Relaxed structures: F-43m AlP(100) on I4/mmm Bi2O2Te(112)

8 cells of AlP(100) on 3 of Bi2O2Te(112), with [010] along [1-10]; the film is strained by +3.0% and −4.7% in the plane and +1.1% along its normal. The learned potential PET-MAD placed the film on the substrate, for up to three pairs of terminations. DFT then relaxed up to 6 Å on each side of the interface, with the rest of the substrate held and the rest of the film rigid, and the same atoms of each slab alone.

The interface (56 Al, 54 Bi, 54 O, 56 P and 27 Te atoms), relaxed in r2SCAN+rVV10:
247
Lattice="5.6281 0 0 0 20.8315 0 0 0 53.76" pbc="T T F"
Bi 2.813 0.49 6.599
Bi 2.813 7.434 6.599
Bi 2.813 14.378 6.599
Te 5.622 2.127 6.856
Te 5.622 9.071 6.856
Te 5.622 16.015 6.856
O 1.483 5.734 7.033
O 4.141 5.734 7.033
O 1.483 12.678 7.033
O 4.141 12.678 7.033
O 1.483 19.622 7.033
O 4.141 19.622 7.033
Bi 2.811 4.105 7.73
Bi 2.811 11.049 7.73
Bi 2.811 17.993 7.73
Bi 5.626 6.269 8.562
Bi 5.626 13.213 8.562
Bi 5.626 20.157 8.562
Te 2.813 1.046 9.484
O 1.426 4.499 9.497
O 4.198 4.499 9.495
Te 2.813 7.99 9.484
O 1.426 11.443 9.497
O 4.198 11.443 9.495
Te 2.813 14.934 9.484
O 1.426 18.387 9.497
O 4.198 18.387 9.495
Bi -0.001 2.866 10.224
Bi -0.001 9.81 10.224
Bi -0.001 16.754 10.224
Bi 2.814 5.064 11.269
Bi 2.814 12.008 11.269
Bi 2.814 18.952 11.269
O 1.407 3.371 12.058
O 4.221 3.371 12.058
Te 0 6.843 12.058
O 1.407 10.314 12.058
O 4.221 10.314 12.058
Te 0 13.786 12.058
O 1.407 17.258 12.058
O 4.221 17.258 12.058
Te 0 20.73 12.058
Bi 2.814 1.677 12.846
Bi 2.814 8.621 12.846
Bi 2.814 15.565 12.846
Bi 0 3.924 13.842
Bi 0 10.868 13.842
Bi 0 17.812 13.842
O 1.407 2.23 14.63
O 4.221 2.23 14.63
Te 2.814 5.702 14.63
O 1.407 9.174 14.63
O 4.221 9.174 14.63
Te 2.814 12.646 14.63
O 1.407 16.118 14.63
O 4.221 16.118 14.63
Te 2.814 19.59 14.63
Bi 0 0.536 15.418
Bi 0 7.48 15.418
Bi 0 14.424 15.418
Bi 2.814 2.784 16.415
Bi 2.814 9.727 16.415
Bi 2.814 16.671 16.415
O 1.407 1.09 17.203
O 4.221 1.09 17.203
Te 0 4.562 17.203
O 1.407 8.034 17.203
O 4.221 8.034 17.203
Te 0 11.505 17.203
O 1.407 14.977 17.203
O 4.221 14.977 17.203
Te 0 18.449 17.203
Bi 2.814 6.34 17.991
Bi 2.814 13.284 17.991
Bi 2.814 20.228 17.991
Bi 0 1.643 18.987
Bi 0 8.587 18.987
Bi 0 15.531 18.987
Te 2.814 3.421 19.775
O 1.407 6.893 19.775
O 4.221 6.893 19.775
Te 2.814 10.365 19.775
O 1.407 13.837 19.775
O 4.221 13.837 19.775
Te 2.814 17.309 19.775
O 1.407 20.781 19.775
O 4.221 20.781 19.775
Bi 0 5.199 20.564
Bi 0 12.143 20.564
Bi 0 19.087 20.564
Bi 2.814 0.503 21.56
Bi 2.814 7.447 21.56
Bi 2.814 14.39 21.56
Te 0 2.281 22.348
O 1.407 5.753 22.348
O 4.221 5.753 22.348
Te 0 9.225 22.348
O 1.407 12.697 22.348
O 4.221 12.697 22.348
Te 0 16.169 22.348
O 1.407 19.64 22.348
O 4.221 19.64 22.348
Bi 2.76 4.029 23.108
Bi 2.836 11.031 23.138
Bi 2.848 17.945 23.161
Bi 0.027 6.332 24.05
Bi 5.609 20.13 24.125
Bi 0.03 13.262 24.163
O 4.206 4.636 24.792
O 1.393 4.616 24.894
Te 2.767 8.117 24.916
Te 2.731 14.994 24.851
O 1.489 18.532 24.924
O 4.241 18.485 24.943
Te 2.946 1.182 24.953
O 4.168 11.533 24.971
O 1.377 11.55 24.968
Bi 5.436 2.888 25.609
Bi 0.072 9.929 25.782
Bi 0.272 16.758 25.814
Bi 2.925 5.287 26.532
Bi 2.898 18.987 26.738
Bi 2.898 12.027 26.788
O 4.322 3.755 27.249
O 1.727 17.243 27.294
Te 5.538 13.919 27.403
Te 0.261 20.819 27.4
Te 5.38 6.967 27.541
O 1.404 10.422 27.619
O 4.457 10.702 27.62
O 4.363 17.246 27.971
Bi 3.013 15.424 28.191
O 1.743 4.074 28.385
Bi 3.023 8.453 28.743
Bi 3.206 2.501 28.836
Al 0.176 10.975 28.83
Al 0.632 5.125 29.256
Al 5.034 17.377 29.619
Al 0.759 20.274 29.892
P 1.606 12.335 30.223
P 1.544 17.898 30.427
P 4.527 4.145 30.539
P 4.563 9.663 30.504
P 4.381 15.278 30.549
P 1.736 6.81 30.55
P 4.31 19.598 30.64
P 1.593 1.458 30.759
Al 2.925 11.009 31.737
Al 0.182 13.579 31.68
Al 3.147 5.556 31.933
Al 0.266 8.218 31.874
Al 2.842 16.325 31.919
Al 0.231 2.874 32.024
Al 3.09 0.244 32.056
Al 0.148 18.639 32.2
P 1.641 9.6 33.223
P 4.407 12.251 33.156
P 1.54 14.822 33.21
P 1.645 4.298 33.287
P 4.482 6.935 33.291
P 4.421 1.654 33.384
P 4.343 17.32 33.451
P 1.614 19.933 33.467
Al 0.168 10.895 34.613
Al 2.996 13.498 34.62
Al 3.019 3.013 34.711
Al 0.233 5.62 34.689
Al 3.011 8.265 34.656
Al 0.193 16.026 34.717
Al 0.212 0.424 34.765
Al 3.018 18.651 34.791
P 1.605 1.737 36.081
P 4.419 4.341 36.081
P 1.605 6.945 36.081
P 4.419 9.549 36.081
P 1.605 12.152 36.081
P 4.419 14.756 36.081
P 1.605 17.36 36.081
P 4.419 19.964 36.081
Al 3.012 0.435 37.462
Al 0.198 3.039 37.462
Al 3.012 5.643 37.462
Al 0.198 8.246 37.462
Al 3.012 10.85 37.462
Al 0.198 13.454 37.462
Al 3.012 16.058 37.462
Al 0.198 18.662 37.462
P 4.419 1.737 38.844
P 1.605 4.341 38.844
P 4.419 6.945 38.844
P 1.605 9.549 38.844
P 4.419 12.152 38.844
P 1.605 14.756 38.844
P 4.419 17.36 38.844
P 1.605 19.964 38.844
Al 0.198 0.435 40.225
Al 3.012 3.039 40.225
Al 0.198 5.643 40.225
Al 3.012 8.246 40.225
Al 0.198 10.85 40.225
Al 3.012 13.454 40.225
Al 0.198 16.058 40.225
Al 3.012 18.662 40.225
P 1.605 1.737 41.606
P 4.419 4.341 41.606
P 1.605 6.945 41.606
P 4.419 9.549 41.606
P 1.605 12.152 41.606
P 4.419 14.756 41.606
P 1.605 17.36 41.606
P 4.419 19.964 41.606
Al 3.015 0.438 42.997
Al 0.2 3.041 42.974
Al 3.015 5.646 42.997
Al 0.2 8.249 42.974
Al 3.015 10.854 42.997
Al 0.2 13.457 42.974
Al 3.015 16.061 42.997
Al 0.2 18.665 42.974
P 4.423 1.762 44.364
P 1.599 4.329 44.361
P 4.423 6.97 44.364
P 1.599 9.537 44.361
P 4.423 12.177 44.364
P 1.599 14.745 44.361
P 4.423 17.385 44.364
P 1.599 19.952 44.361
Al 0.196 0.438 45.745
Al 0.196 5.646 45.745
Al 0.196 10.854 45.745
Al 0.196 16.061 45.745
Al 3.008 3.044 45.785
Al 3.008 8.252 45.785
Al 3.008 13.46 45.785
Al 3.008 18.668 45.785
P 1.771 1.541 47.19
Al 0.188 3.038 47.194
P 4.246 4.549 47.19
P 1.771 6.749 47.19
Al 0.188 8.246 47.194
P 4.246 9.757 47.19
P 1.771 11.957 47.19
Al 0.188 13.454 47.194
P 4.246 14.965 47.19
P 1.771 17.164 47.19
Al 0.188 18.662 47.194
P 4.246 20.172 47.19

The strained slab of F-43m AlP(100) alone (56 Al and 56 P atoms), relaxed in r2SCAN+rVV10:
112
Lattice="5.6281 0 0 0 20.8315 0 0 0 30.24" pbc="T T F"
Al 0.189 0.428 6.683
Al 0.188 5.634 6.683
Al 0.188 10.842 6.684
Al 0.189 16.051 6.685
P 1.769 1.939 6.755
P 4.234 4.125 6.756
P 1.769 7.145 6.755
P 4.235 9.332 6.757
P 1.769 12.353 6.756
P 4.235 14.541 6.758
P 1.769 17.562 6.757
P 4.235 19.75 6.756
Al 3.002 0.429 8.172
Al 0.187 3.032 8.216
Al 3.002 5.636 8.172
Al 0.188 8.238 8.217
Al 3.002 10.843 8.172
Al 0.188 13.447 8.218
Al 3.002 16.052 8.173
Al 0.187 18.656 8.217
P 4.408 1.716 9.596
P 1.594 4.349 9.595
P 4.408 6.922 9.596
P 1.594 9.556 9.596
P 4.408 12.131 9.596
P 1.595 14.765 9.596
P 4.408 17.339 9.597
P 1.594 19.973 9.595
Al 0.186 0.428 10.983
Al 3 3.032 10.97
Al 0.186 5.635 10.983
Al 3.001 8.239 10.97
Al 0.186 10.843 10.983
Al 3.001 13.447 10.971
Al 0.186 16.051 10.983
Al 3 18.656 10.971
P 1.593 1.73 12.359
P 4.407 4.334 12.359
P 1.593 6.938 12.359
P 4.407 9.542 12.359
P 1.593 12.146 12.359
P 4.407 14.75 12.359
P 1.593 17.354 12.359
P 4.407 19.957 12.359
Al 3 0.428 13.74
Al 0.186 3.032 13.74
Al 3 5.636 13.74
Al 0.186 8.24 13.74
Al 3 10.844 13.74
Al 0.186 13.448 13.74
Al 3 16.052 13.74
Al 0.186 18.655 13.74
P 4.407 1.73 15.121
P 1.593 4.334 15.121
P 4.407 6.938 15.121
P 1.593 9.542 15.121
P 4.407 12.146 15.121
P 1.593 14.75 15.121
P 4.407 17.354 15.121
P 1.593 19.957 15.121
Al 0.186 0.428 16.503
Al 3 3.032 16.503
Al 0.186 5.636 16.503
Al 3 8.24 16.503
Al 0.186 10.844 16.503
Al 3 13.448 16.503
Al 0.186 16.052 16.503
Al 3 18.655 16.503
P 1.593 1.73 17.884
P 4.407 4.334 17.884
P 1.593 6.938 17.884
P 4.407 9.542 17.884
P 1.593 12.146 17.884
P 4.407 14.75 17.884
P 1.593 17.354 17.884
P 4.407 19.957 17.884
Al 3.003 0.431 19.274
Al 0.188 3.034 19.252
Al 3.003 5.639 19.274
Al 0.188 8.242 19.252
Al 3.003 10.847 19.274
Al 0.188 13.45 19.252
Al 3.003 16.055 19.274
Al 0.188 18.658 19.252
P 4.411 1.755 20.642
P 1.587 4.322 20.639
P 4.411 6.963 20.642
P 1.587 9.53 20.639
P 4.411 12.171 20.642
P 1.587 14.738 20.639
P 4.411 17.378 20.642
P 1.587 19.945 20.639
Al 0.184 0.431 22.023
Al 0.184 5.639 22.023
Al 0.184 10.847 22.023
Al 0.184 16.055 22.023
Al 2.996 3.037 22.063
Al 2.996 8.245 22.063
Al 2.996 13.453 22.063
Al 2.996 18.661 22.063
P 1.759 1.534 23.468
Al 0.176 3.032 23.472
P 4.234 4.542 23.468
P 1.759 6.742 23.468
Al 0.176 8.239 23.472
P 4.234 9.75 23.468
P 1.759 11.95 23.468
Al 0.176 13.447 23.472
P 4.234 14.958 23.468
P 1.759 17.158 23.468
Al 0.176 18.655 23.472
P 4.234 20.166 23.468

The interface (56 Al, 54 Bi, 54 O, 56 P and 27 Te atoms), relaxed in r2SCAN+rVV10:
247
Lattice="5.6281 0 0 0 20.8315 0 0 0 56" pbc="T T F"
Bi 2.813 0.49 6.657
Bi 2.813 7.434 6.657
Bi 2.813 14.378 6.657
Te 5.622 2.127 6.914
Te 5.622 9.071 6.914
Te 5.622 16.015 6.914
O 1.483 5.734 7.092
O 4.141 5.734 7.091
O 1.483 12.678 7.092
O 4.141 12.678 7.091
O 1.483 19.622 7.092
O 4.141 19.622 7.091
Bi 2.811 4.105 7.788
Bi 2.811 11.049 7.788
Bi 2.811 17.993 7.788
Bi 5.626 6.269 8.62
Bi 5.626 13.213 8.62
Bi 5.626 20.157 8.62
Te 2.813 1.046 9.542
Te 2.813 7.99 9.542
Te 2.813 14.934 9.542
O 1.426 4.499 9.555
O 4.198 4.499 9.553
O 1.426 11.443 9.555
O 4.198 11.443 9.553
O 1.426 18.387 9.555
O 4.198 18.387 9.553
Bi -0.001 2.866 10.282
Bi -0.001 9.81 10.282
Bi -0.001 16.754 10.282
Bi 2.814 5.064 11.327
Bi 2.814 12.008 11.327
Bi 2.814 18.952 11.327
O 1.407 3.371 12.116
O 4.221 3.371 12.116
Te 0 6.843 12.116
O 1.407 10.314 12.116
O 4.221 10.314 12.116
Te 0 13.786 12.116
O 1.407 17.258 12.116
O 4.221 17.258 12.116
Te 0 20.73 12.116
Bi 2.814 1.677 12.904
Bi 2.814 8.621 12.904
Bi 2.814 15.565 12.904
Bi 0 3.924 13.9
Bi 0 10.868 13.9
Bi 0 17.812 13.9
O 1.407 2.23 14.688
O 4.221 2.23 14.688
Te 2.814 5.702 14.688
O 1.407 9.174 14.688
O 4.221 9.174 14.688
Te 2.814 12.646 14.688
O 1.407 16.118 14.688
O 4.221 16.118 14.688
Te 2.814 19.59 14.688
Bi 0 0.536 15.477
Bi 0 7.48 15.477
Bi 0 14.424 15.477
Bi 2.814 2.784 16.473
Bi 2.814 9.727 16.473
Bi 2.814 16.671 16.473
O 1.407 1.09 17.261
O 4.221 1.09 17.261
Te 0 4.562 17.261
O 1.407 8.034 17.261
O 4.221 8.034 17.261
Te 0 11.505 17.261
O 1.407 14.977 17.261
O 4.221 14.977 17.261
Te 0 18.449 17.261
Bi 2.814 6.34 18.049
Bi 2.814 13.284 18.049
Bi 2.814 20.228 18.049
Bi 0 1.643 19.045
Bi 0 8.587 19.045
Bi 0 15.531 19.045
Te 2.814 3.421 19.834
O 1.407 6.893 19.834
O 4.221 6.893 19.834
Te 2.814 10.365 19.834
O 1.407 13.837 19.834
O 4.221 13.837 19.834
Te 2.814 17.309 19.834
O 1.407 20.781 19.834
O 4.221 20.781 19.834
Bi 0 5.199 20.622
Bi 0 12.143 20.622
Bi 0 19.087 20.622
Bi 2.814 0.503 21.618
Bi 2.814 7.447 21.618
Bi 2.814 14.39 21.618
Te 0 2.281 22.406
O 1.407 5.753 22.406
O 4.221 5.753 22.406
Te 0 9.225 22.406
O 1.407 12.697 22.406
O 4.221 12.697 22.406
Te 0 16.169 22.406
O 1.407 19.64 22.406
O 4.221 19.64 22.406
Bi 2.826 10.93 23.227
Bi 2.764 4.022 23.318
Bi 2.823 18.049 23.301
Bi 5.614 6.218 24.131
Bi 0.022 13.262 24.083
Bi 5.622 20.393 24.103
Te 2.755 1.082 24.941
Te 2.819 8.052 24.917
O 4.296 11.613 24.947
O 1.388 4.584 24.986
O 4.216 4.638 24.992
O 1.464 11.616 24.973
O 4.244 18.618 25.023
O 1.415 18.651 25.055
Te 2.86 15.032 25.2
Bi 5.627 9.882 25.664
Bi 0.067 17.072 25.826
Bi 5.271 2.914 26.103
Bi 2.64 5.076 26.838
Bi 2.863 11.927 26.793
Bi 2.905 19.229 26.862
O 4.103 10.235 27.168
O 1.357 10.439 27.341
O 3.713 3.403 27.402
O 1.529 17.462 27.534
O 4.276 17.536 27.482
O 0.896 3.962 27.628
Bi 2.924 16 28.088
Te 5.487 0.328 28.151
Bi 2.611 8.967 28.31
Te 0.241 13.831 29.481
Te 5.606 7.828 29.58
P 3.536 20.427 29.591
Bi 1.062 3.394 29.691
P 2.864 5.354 29.847
P 3.201 10.98 29.882
P 3.226 16.89 30.816
Al 2.329 1.19 30.921
Al 1.587 12.064 31.113
Al 0.973 17.376 31.143
Al 5.027 19.438 31.107
Al 4.468 4.322 31.169
Al 4.421 9.547 31.232
Al 1.675 6.713 31.296
Al 4.346 14.838 31.435
P 0.586 0.267 32.346
P 3.297 2.736 32.476
P 3.393 18.38 32.517
P 3.122 8.077 32.578
P 0.315 10.707 32.574
P 3.073 13.242 32.565
P 0.308 5.415 32.671
P 0.322 15.837 32.786
Al 4.729 1.455 33.848
Al 1.806 19.722 33.827
Al 1.799 4.027 33.9
Al 1.726 9.379 33.948
Al 4.523 11.966 33.944
Al 4.524 6.76 33.986
Al 1.776 14.512 34.018
Al 4.594 17.135 34.115
P 3.236 0.182 35.242
P 0.383 2.782 35.321
P 3.153 5.38 35.318
P 0.356 8.034 35.336
P 3.168 10.629 35.34
P 0.423 18.5 35.339
P 0.339 13.213 35.351
P 3.16 15.82 35.394
Al 1.775 1.507 36.715
Al 4.589 4.111 36.715
Al 1.775 6.715 36.715
Al 4.589 9.319 36.715
Al 1.775 11.922 36.715
Al 4.589 14.526 36.715
Al 1.775 17.13 36.715
Al 4.589 19.734 36.715
P 0.368 0.205 38.097
P 3.182 2.809 38.097
P 0.368 5.413 38.097
P 3.182 8.017 38.097
P 0.368 10.62 38.097
P 3.182 13.225 38.097
P 0.368 15.828 38.097
P 3.182 18.432 38.097
Al 4.589 1.507 39.478
Al 1.775 4.111 39.478
Al 4.589 6.715 39.478
Al 1.775 9.319 39.478
Al 4.589 11.922 39.478
Al 1.775 14.526 39.478
Al 4.589 17.13 39.478
Al 1.775 19.734 39.478
P 3.182 0.205 40.859
P 0.368 2.809 40.859
P 3.182 5.413 40.859
P 0.368 8.017 40.859
P 3.182 10.62 40.859
P 0.368 13.225 40.859
P 3.182 15.828 40.859
P 0.368 18.432 40.859
Al 1.775 1.507 42.241
Al 4.589 4.111 42.241
Al 1.775 6.715 42.241
Al 4.589 9.319 42.241
Al 1.775 11.922 42.241
Al 4.589 14.526 42.241
Al 1.775 17.13 42.241
Al 4.589 19.734 42.241
P 0.367 0.205 43.599
P 3.178 2.813 43.632
P 0.367 5.413 43.599
P 3.178 8.021 43.632
P 0.367 10.621 43.599
P 3.178 13.229 43.632
P 0.367 15.829 43.599
P 3.178 18.436 43.632
Al 4.621 1.501 44.986
Al 1.741 4.124 44.994
Al 4.621 6.709 44.986
Al 1.741 9.332 44.994
Al 4.621 11.917 44.986
Al 1.741 14.539 44.994
Al 4.621 17.124 44.986
Al 1.741 19.747 44.994
P 3.182 0.213 46.341
P 3.182 5.421 46.341
P 3.182 10.629 46.341
P 3.182 15.837 46.341
P 0.364 2.809 46.426
P 0.364 8.017 46.426
P 0.364 13.225 46.426
P 0.364 18.433 46.426
Al 2.132 1.842 47.677
Al 4.234 3.787 47.671
Al 2.132 7.05 47.677
Al 4.234 8.995 47.671
Al 2.132 12.257 47.677
Al 4.234 14.203 47.671
Al 2.132 17.465 47.677
Al 4.234 19.411 47.671
P 3.148 2.855 49.376
P 3.148 8.063 49.376
P 3.148 13.271 49.376
P 3.148 18.479 49.376

The strained slab of F-43m AlP(100) alone (56 Al and 56 P atoms), relaxed in r2SCAN+rVV10:
112
Lattice="5.6281 0 0 0 20.8315 0 0 0 33.6" pbc="T T F"
P 3.174 0.182 6.896
P 3.177 5.389 6.896
P 3.176 10.598 6.895
P 3.173 15.806 6.895
Al 2.136 1.172 8.574
Al 4.236 4.421 8.574
Al 2.139 6.379 8.574
Al 4.234 9.63 8.573
Al 2.138 11.587 8.573
Al 4.232 14.838 8.573
Al 2.135 16.795 8.573
Al 4.233 20.045 8.573
P 0.37 0.193 9.828
P 0.372 5.401 9.829
P 0.371 10.609 9.829
P 0.369 15.816 9.829
P 3.188 2.795 9.923
P 3.189 8.003 9.924
P 3.187 13.211 9.924
P 3.186 18.419 9.923
Al 4.618 1.494 11.277
Al 1.752 4.094 11.274
Al 4.619 6.702 11.276
Al 1.752 9.303 11.273
Al 4.618 11.91 11.276
Al 1.751 14.511 11.273
Al 4.617 17.118 11.276
Al 1.751 19.718 11.274
P 3.184 0.19 12.646
P 3.184 5.398 12.646
P 3.184 10.606 12.646
P 3.184 15.813 12.646
P 0.371 2.795 12.665
P 0.371 8.003 12.665
P 0.371 13.21 12.665
P 0.37 18.418 12.665
Al 1.776 1.491 14.037
Al 4.59 4.095 14.037
Al 1.776 6.698 14.037
Al 4.59 9.302 14.037
Al 1.776 11.906 14.037
Al 4.59 14.51 14.037
Al 1.776 17.114 14.037
Al 4.59 19.718 14.037
P 0.369 0.189 15.418
P 3.183 2.793 15.418
P 0.369 5.397 15.418
P 3.183 8 15.418
P 0.369 10.604 15.418
P 3.183 13.208 15.418
P 0.369 15.812 15.418
P 3.183 18.416 15.418
Al 4.59 1.491 16.799
Al 1.776 4.095 16.799
Al 4.59 6.698 16.799
Al 1.776 9.302 16.799
Al 4.59 11.906 16.799
Al 1.776 14.51 16.799
Al 4.59 17.114 16.799
Al 1.776 19.718 16.799
P 3.183 0.189 18.181
P 0.369 2.793 18.181
P 3.183 5.397 18.181
P 0.369 8 18.181
P 3.183 10.604 18.181
P 0.369 13.208 18.181
P 3.183 15.812 18.181
P 0.369 18.416 18.181
Al 1.776 1.491 19.562
Al 4.59 4.095 19.562
Al 1.776 6.698 19.562
Al 4.59 9.302 19.562
Al 1.776 11.906 19.562
Al 4.59 14.51 19.562
Al 1.776 17.114 19.562
Al 4.59 19.718 19.562
P 0.368 0.189 20.92
P 0.368 5.397 20.92
P 0.368 10.605 20.92
P 0.368 15.813 20.92
P 3.179 2.797 20.953
P 3.179 8.005 20.953
P 3.179 13.212 20.953
P 3.179 18.42 20.953
Al 4.622 1.484 22.307
Al 1.742 4.107 22.315
Al 4.622 6.692 22.307
Al 1.742 9.315 22.315
Al 4.622 11.9 22.307
Al 1.742 14.523 22.315
Al 4.622 17.108 22.307
Al 1.742 19.731 22.315
P 3.183 0.197 23.662
P 0.365 2.793 23.748
P 3.183 5.405 23.662
P 0.365 8.001 23.748
P 3.183 10.613 23.662
P 0.365 13.208 23.748
P 3.183 15.821 23.662
P 0.365 18.416 23.748
Al 2.134 1.825 24.999
Al 4.235 3.771 24.993
Al 2.134 7.033 24.999
Al 4.235 8.979 24.993
Al 2.134 12.241 24.999
Al 4.235 14.187 24.993
Al 2.134 17.449 24.999
Al 4.235 19.395 24.993
P 3.15 2.839 26.697
P 3.15 8.047 26.697
P 3.15 13.255 26.697
P 3.15 18.463 26.697
